Relaxed structures from a DFT study of Mg on Ta's site at the 1/2⟨111⟩ screw dislocation in Ta (Im-3m)

They can include metastable forms and reference structures, such as a clean host or a free molecule. Learned potentials proposed many of the starting structures, and made any amorphous part.

The defect in the perfect supercell (MgTa215), relaxed in PBEsol with the first 36 atoms held:
216
Lattice="21.4369 0 -0.9474 12.0583 20.8855 0 0 0 8.5265" pbc="T T T"
Ta 8.039 9.283 0
Ta 12.058 11.603 0
Ta 24.117 13.924 0
Ta 20.097 16.244 0
Ta 10.719 9.283 0.947
Ta 6.699 11.603 0.947
Ta 18.757 13.924 0.947
Ta 22.777 16.244 0.947
Ta 9.379 6.962 1.895
Ta 9.379 11.603 1.895
Ta 21.437 13.924 1.895
Ta 21.437 18.565 1.895
Ta 8.039 9.283 2.842
Ta 12.058 11.603 2.842
Ta 24.117 13.924 2.842
Ta 20.097 16.244 2.842
Ta 10.719 9.283 3.79
Ta 6.699 11.603 3.79
Ta 18.757 13.924 3.79
Ta 22.777 16.244 3.79
Ta 9.379 6.962 4.737
Ta 9.379 11.603 4.737
Ta 21.437 13.924 4.737
Ta 21.437 18.565 4.737
Ta 8.039 9.283 5.684
Ta 12.058 11.603 5.684
Ta 24.117 13.924 5.684
Ta 20.097 16.244 5.684
Ta 10.719 9.283 6.632
Ta 6.699 11.603 6.632
Ta 18.757 13.924 6.632
Ta 22.777 16.244 6.632
Ta 9.379 6.962 7.579
Ta 9.379 11.603 7.579
Ta 21.437 13.924 7.579
Ta 21.437 18.565 7.579
Ta 8.041 0 0
Ta 16.074 0 -0.001
Ta 4.013 2.319 0.002
Ta 12.06 2.321 0.004
Mg 20.097 2.321 -0.001
Ta 8.04 4.642 0
Ta 16.073 4.643 -0.001
Ta 4.024 6.961 0
Ta 12.055 6.964 0
Ta 20.098 6.962 -0.001
Ta 16.079 9.284 -0.003
Ta 24.117 9.283 0.002
Ta 20.098 11.603 -0.001
Ta 8.039 13.922 0.001
Ta 16.078 13.922 -0.002
Ta 12.056 16.241 0.001
Ta 28.135 16.244 -0.002
Ta 16.082 18.565 0
Ta 24.116 18.564 0
Ta 2.684 -0.002 0.947
Ta 10.718 0 0.947
Ta 6.698 2.32 0.943
Ta 14.744 2.322 0.945
Ta 2.683 4.641 0.947
Ta 10.717 4.641 0.948
Ta 6.7 6.963 0.947
Ta 14.734 6.961 0.947
Ta 22.774 6.956 0.943
Ta 18.76 9.286 0.946
Ta 14.737 11.605 0.949
Ta 22.777 11.605 0.946
Ta 10.717 13.924 0.948
Ta 26.795 13.922 0.949
Ta 14.737 16.243 0.95
Ta 10.719 18.565 0.947
Ta 18.761 18.563 0.947
Ta 26.792 18.566 0.947
Ta 18.726 4.689 0.972
Ta 30.779 20.835 0.977
Ta 13.396 -0.001 1.895
Ta 1.4 2.316 1.916
Ta 9.38 2.321 1.895
Ta 17.409 2.32 1.898
Ta 5.361 4.645 1.893
Ta 13.395 4.643 1.895
Ta 21.44 4.646 1.888
Ta 17.411 6.976 1.901
Ta 5.36 9.283 1.894
Ta 13.397 9.285 1.894
Ta 21.438 9.283 1.892
Ta 17.416 11.604 1.893
Ta 25.456 11.603 1.894
Ta 13.397 13.923 1.895
Ta 9.38 16.242 1.895
Ta 17.418 16.244 1.895
Ta 25.456 16.242 1.894
Ta 13.395 18.571 1.889
Ta 29.467 18.551 1.903
Ta 17.42 20.88 1.893
Ta 8.041 0 2.842
Ta 16.082 0.001 2.838
Ta 4.036 2.32 2.845
Ta 12.057 2.321 2.841
Ta 8.041 4.641 2.842
Ta 16.082 4.64 2.838
Ta 24.113 4.638 2.837
Ta 4.02 6.963 2.841
Ta 12.058 6.964 2.843
Ta 20.097 6.956 2.837
Ta 16.078 9.281 2.844
Ta 24.117 9.283 2.841
Ta 20.097 11.603 2.842
Ta 8.037 13.922 2.842
Ta 16.077 13.925 2.841
Ta 12.057 16.244 2.841
Ta 28.136 16.246 2.844
Ta 16.079 18.563 2.84
Ta 24.116 18.564 2.843
Ta 32.152 18.571 2.839
Ta 12.059 20.877 2.841
Ta 20.098 2.322 2.88
Ta 2.675 0.002 3.784
Ta 10.717 -0.001 3.788
Ta 18.757 0.004 3.798
Ta 6.699 2.32 3.791
Ta 14.729 2.32 3.793
Ta 10.717 4.642 3.788
Ta 18.76 4.639 3.797
Ta 6.699 6.962 3.791
Ta 14.737 6.959 3.792
Ta 22.782 6.971 3.791
Ta 18.761 9.281 3.789
Ta 14.737 11.606 3.79
Ta 22.777 11.604 3.788
Ta 10.717 13.925 3.79
Ta 26.797 13.924 3.789
Ta 14.739 16.244 3.789
Ta 18.757 18.564 3.79
Ta 26.794 18.568 3.793
Ta 13.402 -0.001 4.737
Ta 21.434 0.003 4.727
Ta 1.337 2.319 4.742
Ta 9.379 2.321 4.737
Ta 17.42 2.323 4.73
Ta 5.356 4.643 4.736
Ta 13.401 4.644 4.736
Ta 21.437 4.638 4.727
Ta 17.415 6.97 4.733
Ta 5.361 9.284 4.736
Ta 13.397 9.284 4.738
Ta 21.436 9.281 4.734
Ta 17.418 11.602 4.737
Ta 25.456 11.603 4.737
Ta 13.397 13.925 4.737
Ta 9.38 16.246 4.739
Ta 17.419 16.243 4.736
Ta 25.455 16.244 4.738
Ta 13.401 18.557 4.74
Ta 29.471 18.556 4.735
Ta 17.415 20.883 4.737
Ta 20.096 2.319 5.645
Ta 8.041 -0.001 5.685
Ta 16.082 0.003 5.689
Ta 4.028 2.322 5.679
Ta 12.059 2.321 5.682
Ta 8.04 4.642 5.685
Ta 16.083 4.639 5.689
Ta 24.112 4.64 5.688
Ta 4.021 6.959 5.681
Ta 12.059 6.963 5.684
Ta 20.1 6.956 5.686
Ta 16.077 9.282 5.685
Ta 24.116 9.281 5.682
Ta 20.098 11.603 5.684
Ta 8.039 13.923 5.685
Ta 16.078 13.921 5.683
Ta 12.055 16.246 5.685
Ta 28.136 16.244 5.686
Ta 16.079 18.568 5.682
Ta 24.116 18.565 5.683
Ta 32.156 18.571 5.688
Ta 2.676 0.002 6.635
Ta 10.717 0.001 6.631
Ta 6.701 2.32 6.633
Ta 14.721 2.322 6.628
Ta 10.716 4.642 6.632
Ta 18.757 4.65 6.631
Ta 6.699 6.963 6.631
Ta 14.737 6.963 6.634
Ta 22.785 6.977 6.623
Ta 18.759 9.283 6.632
Ta 14.739 11.601 6.632
Ta 22.779 11.605 6.632
Ta 10.719 13.924 6.632
Ta 26.796 13.925 6.632
Ta 14.738 16.246 6.63
Ta 18.758 18.563 6.63
Ta 26.795 18.564 6.633
Ta 30.813 20.881 6.637
Ta 21.474 4.691 7.548
Ta 5.363 -0.002 7.578
Ta 1.348 2.321 7.574
Ta 9.378 2.321 7.579
Ta 17.358 2.325 7.556
Ta 5.361 4.642 7.578
Ta 13.395 4.647 7.58
Ta 17.422 6.956 7.585
Ta 5.36 9.285 7.58
Ta 13.398 9.284 7.579
Ta 21.436 9.286 7.578
Ta 17.419 11.604 7.579
Ta 25.458 11.605 7.577
Ta 13.4 13.923 7.58
Ta 9.378 16.244 7.581
Ta 17.418 16.242 7.58
Ta 25.456 16.244 7.58
Ta 13.405 18.551 7.573
Ta 29.479 18.571 7.583
Ta 25.455 20.882 7.58
Ta 12.09 20.837 8.501
